Relaxed surfaces of YNi4P4 (P4/mmm)

Miller indices refer to the conventional cell with roughly a = 3.8 Å, c = 9.1 Å. A slab's termination, or an adsorbate's site, needn't be the most stable one. Unless it was free, the lattice is the bulk crystal's, which may come from another functional.

A (001) slab (4 Ni, 4 P and 1 Y atoms), relaxed in RPBE:
9
Lattice="3.8344 0 0 0 3.8344 0 0 0 22.5453" pbc="T T F"
P 0 0 7.612
Ni 1.917 0 8.778
Ni 0 1.917 8.778
P 1.917 1.917 10.024
Y 0 0 11.273
P 1.917 1.917 12.522
Ni 1.917 0 13.767
Ni 0 1.917 13.767
P 0 0 14.933

A (001) slab with H added as an adsorbate (1 H, 8 Ni, 8 P and 2 Y atoms), relaxed in RPBE with the first 10 atoms held:
19
Lattice="3.8344 3.8344 0 -3.8344 3.8344 0 0 0 22.5453" pbc="T T F"
P 0 0 6.362
P 0 3.834 6.362
Ni 0 1.917 7.528
Ni -1.917 3.834 7.528
Ni 1.917 3.834 7.528
Ni 0 5.752 7.528
P -1.917 1.917 8.774
P 1.917 1.917 8.774
Y 0 0 10.023
Y 0 3.834 10.023
P -1.917 1.917 11.254
P 1.916 1.916 11.254
Ni -0.001 1.924 12.497
Ni -1.91 3.834 12.497
Ni 1.908 3.834 12.496
Ni -0.001 5.743 12.496
P 3.833 3.833 13.632
P -0.001 3.834 13.679
H 3.833 3.833 15.061

A (001) slab with H added as an adsorbate (1 H, 8 Ni, 8 P and 2 Y atoms), relaxed in RPBE with the first 10 atoms held:
19
Lattice="3.8344 3.8344 0 -3.8344 3.8344 0 0 0 22.5453" pbc="T T F"
P 0 0 6.362
P 0 3.834 6.362
Ni 0 1.917 7.528
Ni -1.917 3.834 7.528
Ni 1.917 3.834 7.528
Ni 0 5.752 7.528
P -1.917 1.917 8.774
P 1.917 1.917 8.774
Y 0 0 10.023
Y 0 3.834 10.023
P -1.924 5.735 11.248
P 1.924 5.735 11.248
Ni 0 5.749 12.444
Ni 0 1.919 12.506
Ni -1.922 3.816 12.477
Ni 1.922 3.816 12.477
P 0 3.868 13.627
P 0 7.624 13.727
H 0 1.471 14.124

A (001) slab (8 Ni, 8 P and 2 Y atoms), relaxed in r2SCAN:
18
Lattice="3.7742 0 0 0 3.7742 0 0 0 31.7332" pbc="T T F"
P 0 0 7.693
Ni 1.887 0 8.817
Ni 0 1.887 8.817
P 1.887 1.887 10.025
Y 0 0 11.217
P 1.887 1.887 12.417
Ni 1.887 0 13.633
Ni 0 1.887 13.633
P 0 0 14.793
P 0 0 16.94
Ni 1.887 0 18.1
Ni 0 1.887 18.1
P 1.887 1.887 19.316
Y 0 0 20.517
P 1.887 1.887 21.708
Ni 1.887 0 22.916
Ni 0 1.887 22.916
P 0 0 24.04

A (102) slab (16 Ni, 16 P and 4 Y atoms), relaxed in r2SCAN:
36
Lattice="3.7742 0 0 0 11.965 0 0 0 26.9145" pbc="T T F"
Ni 1.887 1.811 8.124
P 0 2.75 8.346
P 1.887 11.604 8.401
Y 0 9.596 9.036
Ni 0 0.588 9.145
Ni 0 6.509 9.348
P 1.887 7.508 9.529
P 0 4.345 9.764
Ni 1.887 5.318 10.441
Ni 1.887 11.475 10.634
P 1.887 9.308 11.231
P 0 0.362 11.37
Ni 0 4.142 11.961
Y 0 7.198 11.996
Ni 0 10.192 12.04
P 0 2.058 12.68
P 1.887 5.106 12.699
Ni 1.887 2.964 13.43
Ni 1.887 9.061 13.484
P 1.887 6.919 14.216
P 0 9.967 14.235
Ni 0 1.833 14.874
Y 0 4.827 14.918
Ni 0 7.882 14.953
P 0 11.662 15.545
P 1.887 2.717 15.683
Ni 1.887 0.55 16.28
Ni 1.887 6.706 16.474
P 0 7.68 17.151
P 1.887 4.516 17.386
Ni 0 5.516 17.567
Ni 0 11.436 17.769
Y 0 2.428 17.878
P 1.887 0.42 18.513
P 0 9.275 18.568
Ni 1.887 10.213 18.79

A (103) slab (20 Ni, 20 P and 5 Y atoms), relaxed in r2SCAN:
45
Lattice="3.7742 0 0 0 14.6419 0 0 0 26.1897" pbc="T T F"
P 0 0.673 7.928
Ni 0 2.855 8.027
P 1.887 8.009 8.072
Ni 1.887 10.192 8.237
Y 0 5.924 8.282
P 1.887 3.809 8.365
P 0 11.046 8.656
Ni 1.887 1.411 8.772
Ni 0 8.784 8.99
Ni 0 14.604 10.013
Ni 1.887 7.418 10.238
P 0 12.399 10.323
P 1.887 5.168 10.377
Y 0 2.946 10.72
P 1.887 0.752 10.945
P 0 8.111 11.121
Ni 1.887 13.167 11.214
Ni 0 5.882 11.339
Ni 0 11.708 12.431
Ni 1.887 4.493 12.543
P 0 9.518 12.735
P 1.887 2.257 12.832
Y 0 0.049 13.095
P 1.887 12.482 13.358
P 0 5.221 13.454
Ni 1.887 10.247 13.646
Ni 0 3.031 13.759
Ni 0 8.857 14.85
Ni 1.887 1.572 14.976
P 0 6.629 15.068
P 1.887 13.988 15.245
Y 0 11.793 15.469
P 1.887 9.572 15.813
P 0 2.34 15.867
Ni 1.887 7.322 15.951
Ni 0 0.135 16.177
Ni 0 5.955 17.2
Ni 1.887 13.329 17.417
P 0 3.693 17.534
P 1.887 10.93 17.825
Y 0 8.815 17.908
Ni 1.887 4.547 17.953
P 1.887 6.731 18.118
Ni 0 11.884 18.163
P 0 14.066 18.261

A (101) slab (24 Ni, 24 P and 6 Y atoms), relaxed in r2SCAN:
54
Lattice="3.7742 0 0 0 20.0427 0 0 0 25.789" pbc="T T F"
Y 0 0.216 7.955
Ni 0 7.291 8.698
P 1.887 18.293 8.675
P 0 3.241 8.844
P 1.887 8.354 8.777
Ni 1.887 12.433 8.937
P 0 13.398 8.923
Ni 0 17.306 8.882
Ni 1.887 2.277 8.95
P 0 5.279 9.621
P 1.887 10.404 9.723
P 0 15.319 9.865
P 1.887 0.406 10.038
Ni 1.887 6.388 10.042
Ni 0 11.486 10.239
Ni 1.887 16.431 10.247
Ni 0 1.519 10.478
Y 0 8.641 11.087
Y 0 18.643 11.286
Ni 0 5.683 11.809
Ni 1.887 10.861 11.956
Ni 0 15.68 12.049
Ni 1.887 0.808 12.22
P 1.887 6.798 12.284
P 0 11.924 12.454
P 1.887 16.793 12.499
P 0 1.852 12.667
P 0 3.905 13.122
P 1.887 9.007 13.29
P 0 13.875 13.335
P 1.887 19.002 13.505
Ni 1.887 4.949 13.569
Ni 0 10.119 13.74
Ni 1.887 14.939 13.833
Ni 0 0.074 13.98
Y 0 7.157 14.503
Y 0 17.159 14.702
Ni 0 4.238 15.311
Ni 1.887 9.368 15.542
Ni 0 14.313 15.55
Ni 1.887 19.412 15.747
P 1.887 5.351 15.751
P 0 10.48 15.924
P 1.887 15.396 16.066
P 0 0.478 16.168
Ni 1.887 3.48 16.839
P 0 2.516 16.945
Ni 0 8.493 16.907
P 0 12.402 16.866
Ni 1.887 13.366 16.852
P 1.887 17.446 17.012
P 1.887 7.506 17.114
Ni 0 18.509 17.091
Y 0 5.541 17.834
